Relaxed structures from a DFT study of a vacancy of W beside an adatom of H in free-standing monolayer 2H-WSe2

They can include metastable forms and reference structures, such as a clean host or a free molecule. Learned potentials proposed many of the starting structures, and made any amorphous part.

A slab (HSe72W35, charge -1, net moment 2 μB), relaxed in HSE06:
108
Lattice="19.7233 0 0 -9.8616 17.0809 0 0 0 19" pbc="T T F"
Se -0.033 2.034 7.219
Se 1.642 4.823 7.235
Se 3.218 1.849 7.281
Se 6.558 1.884 7.267
Se 9.857 1.894 7.28
Se 13.148 1.893 7.296
Se 16.439 1.878 7.315
Se 4.916 4.733 7.262
Se 8.209 4.738 7.276
Se 11.498 4.74 7.282
Se 14.786 4.744 7.284
Se -1.665 4.801 7.259
Se -3.291 7.611 7.271
Se -0.001 7.628 7.264
Se 3.293 7.618 7.269
Se 6.573 7.59 7.28
Se 9.855 7.59 7.285
Se 13.143 7.59 7.283
Se -4.92 10.431 7.278
Se -1.632 10.448 7.276
Se 8.219 10.444 7.306
Se 11.5 10.437 7.297
Se 1.656 10.457 7.279
Se 4.941 10.451 7.292
Se -6.551 13.254 7.29
Se -3.264 13.27 7.278
Se 0.019 13.288 7.282
Se 3.308 13.297 7.307
Se 6.588 13.299 7.32
Se 9.86 13.304 7.348
Se -8.173 16.08 7.33
Se -4.871 16.088 7.259
Se -1.623 16.123 7.277
Se 1.656 16.132 7.29
Se 4.947 16.13 7.314
Se 8.372 16.216 7.577
W 9.867 -0.002 8.944
W 4.899 2.828 8.913
W 8.2 2.836 8.933
W 11.494 2.845 8.946
W -1.665 2.924 8.928
W 1.56 2.934 8.881
W -3.3 5.728 8.938
W -0.002 5.736 8.919
W 3.288 5.716 8.921
W 6.557 5.682 8.931
W 9.852 5.687 8.94
W 13.142 5.693 8.942
W -4.928 8.541 8.941
W 4.933 8.545 8.942
W 11.502 8.533 8.948
W -1.643 8.556 8.935
W 1.646 8.559 8.934
W -3.273 11.379 8.942
W 0.011 11.393 8.943
W -4.896 14.21 8.945
W -1.627 14.226 8.942
W -6.539 16.965 8.908
W -3.269 17.069 8.934
W 16.383 0.004 9.01
W 14.786 2.854 8.955
W 8.212 8.53 8.95
W -6.55 11.358 8.952
W 3.293 11.389 8.955
W 6.57 11.383 8.971
W 9.865 11.376 8.975
W -8.16 14.174 8.992
W 1.648 14.237 8.955
W 4.94 14.238 8.985
W 8.194 14.182 9.026
W 3.281 17.078 8.963
Se -0.015 1.927 10.498
Se 3.194 1.852 10.514
Se 6.54 1.893 10.586
Se 9.844 1.899 10.601
Se 13.136 1.907 10.614
Se 16.447 1.938 10.618
Se 4.905 4.72 10.581
Se 8.2 4.734 10.593
Se 11.495 4.744 10.603
Se -1.647 4.801 10.596
Se 1.637 4.785 10.581
Se 14.788 4.761 10.605
Se -3.285 7.609 10.605
Se 0.002 7.612 10.594
Se 3.285 7.597 10.594
Se 6.564 7.573 10.601
Se 9.856 7.579 10.606
Se 13.149 7.587 10.603
Se -4.91 10.423 10.611
Se -1.632 10.441 10.604
Se 1.646 10.441 10.608
Se 4.924 10.424 10.619
Se 8.215 10.416 10.624
Se 11.52 10.419 10.618
Se -6.512 13.235 10.629
Se -3.261 13.271 10.608
Se 0.007 13.283 10.611
Se 3.28 13.281 10.623
Se -8.15 16.057 10.605
Se -4.894 16.107 10.605
Se -1.635 16.127 10.602
Se 1.633 16.134 10.617
Se 6.548 13.249 10.666
Se 9.891 13.262 10.651
Se 4.891 16.133 10.657
Se 8.233 16.142 10.692
H 7.35 15.641 11.781

A slab (HSe72W35, charge +2, net moment 1 μB), relaxed in rev-vdW-DF2:
108
Lattice="19.8263 0 0 -9.9132 17.1701 0 0 0 19" pbc="T T F"
Se 3.309 1.911 7.159
Se 6.625 1.911 7.183
Se 9.921 1.909 7.2
Se 13.221 1.9 7.227
Se 0.024 1.961 7.208
Se -1.657 4.785 7.18
Se 1.663 4.836 7.154
Se 4.968 4.781 7.183
Se 8.267 4.773 7.196
Se 11.565 4.765 7.203
Se 14.865 4.751 7.207
Se -3.311 7.632 7.191
Se -0.001 7.647 7.189
Se 3.312 7.648 7.194
Se 6.614 7.637 7.199
Se 9.909 7.633 7.203
Se 13.21 7.627 7.193
Se -4.959 10.487 7.191
Se -1.649 10.495 7.191
Se 1.656 10.501 7.204
Se 4.956 10.496 7.221
Se 8.256 10.501 7.227
Se 11.547 10.498 7.207
Se -6.599 13.343 7.18
Se -3.291 13.346 7.189
Se 0.009 13.354 7.204
Se 3.311 13.358 7.242
Se -8.204 16.212 7.21
Se -4.893 16.193 7.154
Se -1.634 16.215 7.195
Se 1.654 16.215 7.221
Se 16.543 1.857 7.262
Se 6.59 13.352 7.262
Se 9.88 13.398 7.263
Se 4.945 16.201 7.262
Se 8.397 16.295 7.621
W 1.665 2.938 8.824
W -6.537 17.143 8.824
W 6.62 0.005 8.869
W 9.91 0.008 8.891
W 13.197 0.002 8.923
W -1.65 2.913 8.898
W 4.956 2.862 8.855
W 8.264 2.862 8.878
W 11.561 2.861 8.895
W 14.875 2.856 8.912
W 0.002 5.732 8.865
W 3.314 5.731 8.868
W 6.61 5.726 8.877
W 9.914 5.724 8.884
W 13.216 5.725 8.884
W 16.515 5.725 8.877
W -1.657 8.589 8.874
W 1.652 8.589 8.879
W 4.962 8.578 8.891
W 8.259 8.581 8.895
W 11.566 8.583 8.884
W 14.862 8.581 8.875
W -3.303 11.441 8.874
W -0.003 11.445 8.885
W 3.297 11.437 8.907
W 6.6 11.428 8.923
W 13.215 11.44 8.877
W 9.91 11.454 8.912
W -8.215 14.284 8.899
W -4.948 14.305 8.866
W -1.649 14.306 8.879
W 1.64 14.307 8.907
W 8.193 14.238 9.002
W 4.947 14.303 8.955
W 6.514 17.147 9.002
Se 0.012 1.865 10.416
Se -8.291 16.247 10.418
Se 3.281 1.895 10.505
Se 6.602 1.912 10.552
Se 9.902 1.915 10.575
Se 13.202 1.923 10.593
Se 16.534 1.934 10.613
Se -1.648 4.813 10.572
Se 1.654 4.791 10.555
Se 4.957 4.762 10.551
Se 8.26 4.769 10.563
Se 11.562 4.776 10.57
Se 14.867 4.783 10.573
Se -3.308 7.637 10.559
Se -0.004 7.636 10.556
Se 3.301 7.626 10.563
Se 6.609 7.619 10.575
Se 9.917 7.625 10.57
Se 13.218 7.631 10.567
Se -4.954 10.487 10.559
Se -1.658 10.489 10.564
Se 1.637 10.482 10.577
Se 4.938 10.462 10.592
Se 8.266 10.472 10.593
Se 11.576 10.483 10.573
Se -6.568 13.336 10.572
Se -3.302 13.349 10.557
Se -0.017 13.347 10.577
Se 3.269 13.334 10.604
Se 9.942 13.352 10.613
Se -4.937 16.207 10.556
Se -1.659 16.216 10.563
Se 1.616 16.215 10.592
Se 6.549 13.28 10.658
Se 4.863 16.202 10.657
Se 8.185 16.173 10.746
H 7.299 15.661 11.846

A slab (HSe72W35, charge +1), relaxed in rev-vdW-DF2:
108
Lattice="19.8263 0 0 -9.9132 17.1701 0 0 0 19" pbc="T T F"
Se 3.286 1.897 7.147
Se 6.615 1.902 7.187
Se 9.92 1.906 7.215
Se 13.226 1.901 7.249
Se -0.017 2.014 7.166
Se -1.67 4.793 7.207
Se 1.657 4.849 7.168
Se 4.955 4.779 7.188
Se 8.261 4.77 7.207
Se 11.563 4.764 7.22
Se 14.864 4.754 7.228
Se -3.309 7.639 7.21
Se 6.611 7.637 7.216
Se 9.907 7.632 7.22
Se 13.21 7.627 7.214
Se 0 7.658 7.203
Se 3.312 7.658 7.207
Se -4.951 10.484 7.21
Se -1.641 10.499 7.211
Se 1.665 10.509 7.224
Se 4.965 10.506 7.24
Se 8.259 10.503 7.249
Se 11.549 10.495 7.227
Se -6.597 13.326 7.206
Se -3.282 13.341 7.203
Se 0.021 13.358 7.224
Se -8.18 16.147 7.164
Se -4.888 16.181 7.168
Se -1.626 16.209 7.206
Se 1.668 16.217 7.24
Se 16.547 1.867 7.293
Se 3.328 13.368 7.264
Se 6.614 13.371 7.294
Se 9.89 13.395 7.291
Se 4.974 16.213 7.294
Se 8.462 16.332 7.652
W 1.615 2.916 8.795
W 4.939 2.852 8.848
W -6.582 17.111 8.795
W 9.914 0.004 8.905
W 13.206 0.005 8.944
W -1.652 2.924 8.931
W 8.253 2.858 8.885
W 11.558 2.861 8.911
W 14.872 2.863 8.936
W -0.004 5.749 8.876
W 3.312 5.74 8.877
W 6.601 5.718 8.885
W 9.907 5.72 8.896
W 13.213 5.724 8.902
W 16.506 5.741 8.899
W -1.652 8.595 8.893
W 1.655 8.595 8.895
W 4.96 8.584 8.905
W 8.257 8.579 8.911
W 11.563 8.58 8.902
W 14.866 8.583 8.894
W -3.296 11.442 8.893
W 0.005 11.45 8.904
W 3.308 11.446 8.926
W 6.607 11.434 8.944
W 9.915 11.448 8.936
W 13.225 11.424 8.898
W -8.207 14.277 8.928
W -4.937 14.293 8.875
W -1.643 14.306 8.895
W 1.653 14.312 8.926
W -3.287 17.168 8.876
W 4.961 14.311 8.979
W 8.226 14.26 9.029
W 6.55 17.163 9.029
Se -0.02 1.889 10.457
Se 3.243 1.872 10.468
Se 1.65 4.774 10.542
Se -8.288 16.21 10.455
Se -4.954 16.213 10.541
Se 6.582 1.908 10.552
Se 9.893 1.914 10.584
Se 13.198 1.925 10.612
Se 16.528 1.948 10.642
Se 4.943 4.746 10.552
Se -1.657 4.836 10.587
Se 8.249 4.762 10.57
Se 11.555 4.774 10.585
Se 14.862 4.79 10.594
Se -3.307 7.647 10.58
Se 0.001 7.641 10.573
Se 3.302 7.627 10.577
Se 6.604 7.61 10.584
Se 9.913 7.62 10.585
Se 13.217 7.631 10.582
Se -4.944 10.484 10.579
Se -1.651 10.494 10.581
Se 1.645 10.487 10.593
Se 4.945 10.467 10.61
Se 8.267 10.467 10.612
Se 11.58 10.476 10.594
Se -6.554 13.318 10.586
Se 3.281 13.341 10.624
Se 9.952 13.34 10.641
Se -3.296 13.351 10.573
Se -0.009 13.352 10.592
Se -1.658 16.216 10.576
Se 1.623 16.219 10.609
Se 6.569 13.292 10.674
Se 4.883 16.213 10.674
Se 8.212 16.187 10.78
H 7.3 15.661 11.853

A slab (HSe72W35, net moment 1 μB), relaxed in rev-vdW-DF2:
108
Lattice="19.8263 0 0 -9.9132 17.1701 0 0 0 19" pbc="T T F"
Se -0.017 2.06 7.146
Se 3.26 1.873 7.194
Se 6.606 1.897 7.205
Se 9.917 1.904 7.228
Se -1.671 4.812 7.208
Se 4.951 4.769 7.201
Se 8.258 4.766 7.221
Se 11.563 4.763 7.231
Se 14.866 4.755 7.236
Se 1.659 4.864 7.168
Se -3.311 7.647 7.219
Se 6.61 7.635 7.23
Se 9.908 7.631 7.235
Se 13.211 7.628 7.229
Se -0.001 7.67 7.209
Se 3.314 7.664 7.216
Se -4.954 10.489 7.226
Se -1.643 10.505 7.223
Se 1.666 10.515 7.233
Se -6.607 13.338 7.243
Se -3.286 13.342 7.224
Se 0.02 13.359 7.235
Se -4.891 16.175 7.192
Se -1.628 16.208 7.223
Se 1.67 16.215 7.249
Se 13.225 1.897 7.253
Se 16.547 1.868 7.283
Se 4.968 10.51 7.251
Se 8.259 10.501 7.265
Se 11.55 10.496 7.251
Se 3.329 13.367 7.272
Se 6.627 13.372 7.31
Se 9.9 13.381 7.311
Se -8.217 16.174 7.256
Se 4.978 16.211 7.299
Se 8.479 16.333 7.668
W 1.592 2.951 8.811
W -6.572 17.072 8.846
W 9.917 0 8.915
W 13.21 0.004 8.95
W 4.933 2.847 8.865
W -1.663 2.934 8.913
W 8.249 2.854 8.898
W 11.561 2.859 8.919
W 14.871 2.857 8.937
W -3.317 5.749 8.904
W 3.31 5.747 8.884
W 6.597 5.714 8.896
W 9.907 5.717 8.908
W 13.214 5.721 8.911
W 0.001 5.761 8.879
W -4.958 8.585 8.907
W -1.653 8.6 8.902
W 1.656 8.601 8.902
W 4.959 8.588 8.915
W 8.257 8.575 8.925
W 11.564 8.576 8.918
W -6.595 11.424 8.92
W -3.296 11.44 8.909
W 3.309 11.448 8.936
W 0.006 11.452 8.914
W -4.931 14.295 8.906
W -1.64 14.304 8.91
W 1.656 14.31 8.935
W -3.288 17.163 8.895
W 6.606 11.433 8.958
W 9.91 11.439 8.959
W -8.228 14.25 8.976
W 4.958 14.308 8.985
W 8.246 14.258 9.045
W 6.568 17.156 9.023
Se -0.009 1.919 10.455
Se 3.22 1.871 10.478
Se -8.233 16.175 10.542
Se 6.577 1.907 10.567
Se 9.895 1.912 10.592
Se 13.204 1.922 10.617
Se 16.544 1.951 10.629
Se 4.936 4.744 10.562
Se -1.651 4.834 10.583
Se 1.65 4.798 10.556
Se 8.246 4.759 10.58
Se 11.558 4.77 10.593
Se 14.868 4.783 10.596
Se -3.303 7.647 10.589
Se 0.001 7.647 10.579
Se 3.301 7.632 10.584
Se 6.6 7.608 10.593
Se 9.912 7.615 10.598
Se 13.22 7.625 10.594
Se -4.941 10.48 10.598
Se -1.647 10.494 10.593
Se 1.647 10.49 10.601
Se 4.944 10.469 10.621
Se 8.259 10.46 10.629
Se 11.581 10.469 10.61
Se -6.548 13.311 10.615
Se -3.287 13.346 10.592
Se 3.284 13.343 10.634
Se -0.003 13.352 10.604
Se -4.933 16.204 10.583
Se -1.651 16.215 10.589
Se 1.631 16.219 10.616
Se 6.574 13.299 10.682
Se 9.95 13.317 10.676
Se 4.898 16.217 10.674
Se 8.247 16.201 10.769
H 7.337 15.687 11.854

A slab (HSe72W35, charge -1, net moment 2 μB), relaxed in rev-vdW-DF2:
108
Lattice="19.8263 0 0 -9.9132 17.1701 0 0 0 19" pbc="T T F"
Se 3.244 1.868 7.24
Se 6.595 1.896 7.235
Se 9.91 1.905 7.249
Se -0.035 2.018 7.208
Se -1.672 4.816 7.235
Se 1.65 4.841 7.21
Se 4.942 4.762 7.231
Se 8.253 4.764 7.245
Se -3.306 7.649 7.243
Se 6.606 7.631 7.249
Se -0.001 7.663 7.237
Se 3.31 7.657 7.239
Se -4.945 10.487 7.248
Se -1.64 10.503 7.246
Se 1.666 10.511 7.249
Se -3.282 13.341 7.246
Se -4.902 16.177 7.225
Se -1.631 16.208 7.245
Se 13.22 1.905 7.267
Se 16.525 1.893 7.286
Se 11.561 4.766 7.252
Se 14.866 4.769 7.257
Se 9.908 7.63 7.254
Se 13.214 7.631 7.253
Se 4.967 10.507 7.259
Se 8.263 10.498 7.273
Se 11.562 10.492 7.264
Se -6.587 13.324 7.253
Se 0.02 13.359 7.251
Se 3.328 13.368 7.276
Se 6.628 13.374 7.29
Se 9.909 13.368 7.304
Se -8.216 16.156 7.274
Se 1.667 16.218 7.259
Se 4.981 16.22 7.287
Se 8.435 16.315 7.559
W 9.919 -0.001 8.932
W 4.926 2.844 8.9
W -1.677 2.931 8.93
W 1.575 2.933 8.868
W 8.244 2.852 8.922
W 11.555 2.861 8.936
W 14.865 2.87 8.949
W 3.305 5.746 8.912
W 6.593 5.713 8.92
W 9.904 5.718 8.929
W 13.212 5.724 8.933
W -3.315 5.757 8.931
W -0.003 5.761 8.912
W -4.952 8.587 8.931
W -1.651 8.6 8.927
W 1.655 8.603 8.925
W 4.958 8.591 8.931
W 8.255 8.576 8.938
W 11.563 8.579 8.936
W -6.585 11.421 8.939
W -3.291 11.44 8.931
W 0.012 11.454 8.932
W 3.312 11.45 8.943
W -4.927 14.287 8.929
W -1.636 14.302 8.93
W 1.659 14.313 8.943
W -6.585 17.069 8.886
W -3.285 17.16 8.92
W 13.214 -0.001 8.953
W 16.477 0.017 9.002
W 6.606 11.444 8.956
W 9.918 11.437 8.96
W -8.214 14.251 8.967
W 4.969 14.316 8.973
W 8.253 14.259 9.011
Se -0.022 1.919 10.506
Se 3.22 1.865 10.523
Se 6.576 1.903 10.593
Se 9.896 1.909 10.61
Se 13.204 1.917 10.625
Se 16.526 1.95 10.641
Se 4.933 4.746 10.59
Se -1.656 4.825 10.612
Se 1.647 4.799 10.589
Se 8.244 4.76 10.601
Se 11.556 4.77 10.612
Se 14.865 4.788 10.617
Se -3.301 7.65 10.616
Se 0.003 7.65 10.605
Se 3.303 7.637 10.605
Se 6.599 7.614 10.61
Se 9.908 7.62 10.614
Se 13.218 7.629 10.613
Se -4.936 10.482 10.62
Se -1.64 10.498 10.613
Se 1.656 10.497 10.617
Se 4.952 10.482 10.626
Se 8.259 10.473 10.63
Se 11.58 10.475 10.625
Se -6.555 13.313 10.632
Se -3.282 13.345 10.614
Se 0.007 13.354 10.619
Se 3.301 13.353 10.631
Se -8.232 16.167 10.569
Se -4.93 16.198 10.604
Se -1.645 16.212 10.61
Se 1.643 16.219 10.626
Se 6.592 13.321 10.668
Se 9.944 13.329 10.659
Se 4.922 16.221 10.664
Se 8.287 16.232 10.699
H 7.38 15.713 11.792

A slab (HSe72W35, charge -2, net moment 1 μB), relaxed in rev-vdW-DF2:
108
Lattice="19.8263 0 0 -9.9132 17.1701 0 0 0 19" pbc="T T F"
Se 6.579 1.894 7.246
Se 1.646 4.848 7.22
Se 4.93 4.75 7.245
Se -3.304 7.649 7.246
Se -0.001 7.666 7.245
Se 3.309 7.658 7.249
Se -4.942 10.486 7.247
Se -1.636 10.503 7.25
Se -3.276 13.337 7.247
Se -4.894 16.172 7.223
Se -1.627 16.207 7.25
Se 3.2 1.846 7.299
Se 9.905 1.904 7.254
Se 13.217 1.906 7.27
Se 16.518 1.905 7.278
Se -0.034 2 7.267
Se -1.667 4.81 7.256
Se 8.246 4.761 7.254
Se 11.558 4.765 7.256
Se 14.867 4.77 7.265
Se 6.602 7.626 7.254
Se 9.906 7.627 7.257
Se 13.216 7.63 7.258
Se 1.668 10.513 7.251
Se 4.969 10.51 7.259
Se 8.26 10.493 7.271
Se 11.564 10.491 7.266
Se -6.583 13.324 7.26
Se 0.025 13.359 7.251
Se 3.334 13.371 7.274
Se 6.638 13.379 7.287
Se 9.911 13.353 7.281
Se -8.205 16.146 7.281
Se 1.673 16.218 7.259
Se 4.991 16.229 7.286
Se 8.451 16.326 7.561
W 4.916 2.838 8.919
W 8.238 2.847 8.928
W 11.551 2.86 8.939
W 1.535 2.976 8.914
W 6.585 5.711 8.928
W 9.902 5.717 8.933
W 13.21 5.724 8.937
W -3.313 5.764 8.938
W 0.005 5.772 8.929
W 3.3 5.75 8.924
W -4.949 8.589 8.934
W -1.651 8.604 8.932
W 1.654 8.609 8.931
W 4.959 8.597 8.934
W 8.253 8.574 8.939
W 11.562 8.577 8.937
W -6.578 11.419 8.939
W -3.288 11.438 8.933
W 0.016 11.456 8.934
W 3.315 11.454 8.943
W -4.912 14.289 8.932
W -1.63 14.298 8.931
W 1.664 14.313 8.943
W -6.568 17.011 8.918
W -3.283 17.153 8.926
W 0.011 17.166 8.935
W 16.492 0.036 8.997
W 14.862 2.866 8.954
W 18.116 2.923 8.951
W 6.607 11.448 8.954
W 9.913 11.437 8.956
W 11.588 14.227 8.958
W 4.975 14.319 8.968
W 8.278 14.264 8.999
W 3.305 17.168 8.953
Se 3.194 1.846 10.53
Se 6.571 1.896 10.602
Se 9.894 1.906 10.612
Se 13.201 1.915 10.627
Se -0.024 1.982 10.568
Se 4.927 4.743 10.601
Se -1.659 4.828 10.62
Se 1.648 4.834 10.625
Se 8.241 4.758 10.604
Se 11.554 4.769 10.615
Se 14.863 4.787 10.62
Se 3.305 7.648 10.61
Se 6.597 7.615 10.612
Se 9.907 7.621 10.615
Se 13.218 7.631 10.614
Se -3.301 7.653 10.622
Se 0.001 7.663 10.615
Se -4.935 10.484 10.623
Se -1.637 10.501 10.615
Se 1.66 10.504 10.62
Se 4.957 10.491 10.627
Se 8.258 10.474 10.628
Se 11.578 10.477 10.621
Se -6.56 13.318 10.624
Se -3.275 13.339 10.616
Se 0.014 13.356 10.62
Se 3.311 13.358 10.629
Se -8.202 16.154 10.582
Se -4.902 16.18 10.629
Se -1.637 16.208 10.611
Se 1.652 16.218 10.626
Se 16.512 1.952 10.657
Se 6.609 13.335 10.657
Se 9.945 13.322 10.661
Se 4.94 16.226 10.657
Se 8.329 16.256 10.668
H 7.437 15.741 11.78
